Relaxed crystal structures

Ba2Ca3Cu4HgO10 (P4/mmm), relaxed in r2SCAN+U:
{"group": "P4/mmm", "cell": {"a": 3.861, "c": 19.136}, "sites": [["Ba", "2g", 0, 0, 0.3459], ["Ca", "1a", 0, 0, 0], ["Ca", "2g", 0, 0, 0.1651], ["Cu", "2h", 0.5, 0.5, 0.0825], ["Cu", "2h", 0.5, 0.5, 0.2429], ["Hg", "1d", 0.5, 0.5, 0.5], ["O", "2h", 0.5, 0.5, 0.3968], ["O", "4i", 0, 0.5, 0.0823], ["O", "4i", 0, 0.5, 0.2458]]}

NaAgCu2O4 (C2/m), relaxed in HSE06:
{"group": "C2/m", "cell": {"a": 6.455, "b": 2.74, "c": 12.064, "beta": 112.19}, "sites": [["Ag", "2a", 0, 0, 0], ["Na", "2c", 0, 0, 0.5], ["Cu", "4i", 0.587, 0, 0.2661], ["O", "4i", 0.9559, 0, 0.1642], ["O", "4i", 0.2094, 0, 0.37]]}

Na2AgCu3O6 (C2/m), relaxed in r2SCAN+U:
{"group": "C2/m", "cell": {"a": 6.317, "b": 2.754, "c": 16.085, "beta": 97.71}, "sites": [["Ag", "2a", 0, 0, 0], ["Cu", "2c", 0, 0, 0.5], ["Cu", "4i", 0.3877, 0, 0.1735], ["Na", "4i", 0.6961, 0, 0.3367], ["O", "4i", 0.802, 0, 0.0997], ["O", "4i", 0.9668, 0, 0.2468], ["O", "4i", 0.4261, 0, 0.4262]]}

Li2AgCu3O6 (C2/m), relaxed in r2SCAN+U:
{"group": "C2/m", "cell": {"a": 5.767, "b": 2.732, "c": 15.502, "beta": 95.49}, "sites": [["Ag", "2a", 0, 0, 0], ["Cu", "2c", 0, 0, 0.5], ["Cu", "4i", 0.4263, 0, 0.1908], ["Li", "4i", 0.7191, 0, 0.3451], ["O", "4i", 0.8307, 0, 0.1157], ["O", "4i", 1.0072, 0, 0.2672], ["O", "4i", 0.4338, 0, 0.4222]]}

Na3AgCu4O8 (C2/m), relaxed in r2SCAN+U:
{"group": "C2/m", "cell": {"a": 6.329, "b": 2.749, "c": 21.175, "beta": 92.62}, "sites": [["Ag", "2a", 0, 0, 0], ["Na", "2c", 0, 0, 0.5], ["Na", "4i", 0.4582, 0, 0.2537], ["Cu", "4i", 0.6919, 0, 0.1308], ["Cu", "4i", 0.2291, 0, 0.3768], ["O", "4i", 0.2434, 0, 0.075], ["O", "4i", 0.1467, 0, 0.1861], ["O", "4i", 0.7689, 0, 0.3211], ["O", "4i", 0.6892, 0, 0.4325]]}

Na3AgCu4O8 (P2/m), relaxed in r2SCAN+U:
{"group": "P2/m", "cell": {"a": 6.317, "b": 5.516, "c": 6.098, "beta": 120.41}, "sites": [["Ag", "1a", 0, 0, 0], ["Na", "1b", 0, 0.5, 0], ["Na", "2j", 0.5, 0.2502, 0], ["Cu", "2k", 0, 0.2511, 0.5], ["Cu", "1g", 0.5, 0, 0.5], ["Cu", "1h", 0.5, 0.5, 0.5], ["O", "4o", 0.3371, 0.2459, 0.2749], ["O", "2m", 0.8425, 0, 0.2746], ["O", "2n", 0.8379, 0.5, 0.2766]]}

Na3AgCu4O8 (Pmm2), relaxed in r2SCAN+U:
{"group": "Pmm2", "cell": {"a": 3.554, "b": 5.351, "c": 10.896}, "sites": [["Ag", "1a", 0, 0, 0.297], ["Na", "1b", 0, 0.5, 0.722], ["Na", "1c", 0.5, 0, 0.7971], ["Na", "1d", 0.5, 0.5, 0.2186], ["Cu", "1a", 0, 0, 0.0092], ["Cu", "1b", 0, 0.5, 0.0045], ["Cu", "1c", 0.5, 0, 0.5125], ["Cu", "1d", 0.5, 0.5, 0.507], ["O", "2g", 0, 0.2524, 0.1217], ["O", "2g", 0, 0.2435, 0.8935], ["O", "2h", 0.5, 0.2455, 0.3953], ["O", "2h", 0.5, 0.2546, 0.623]]}
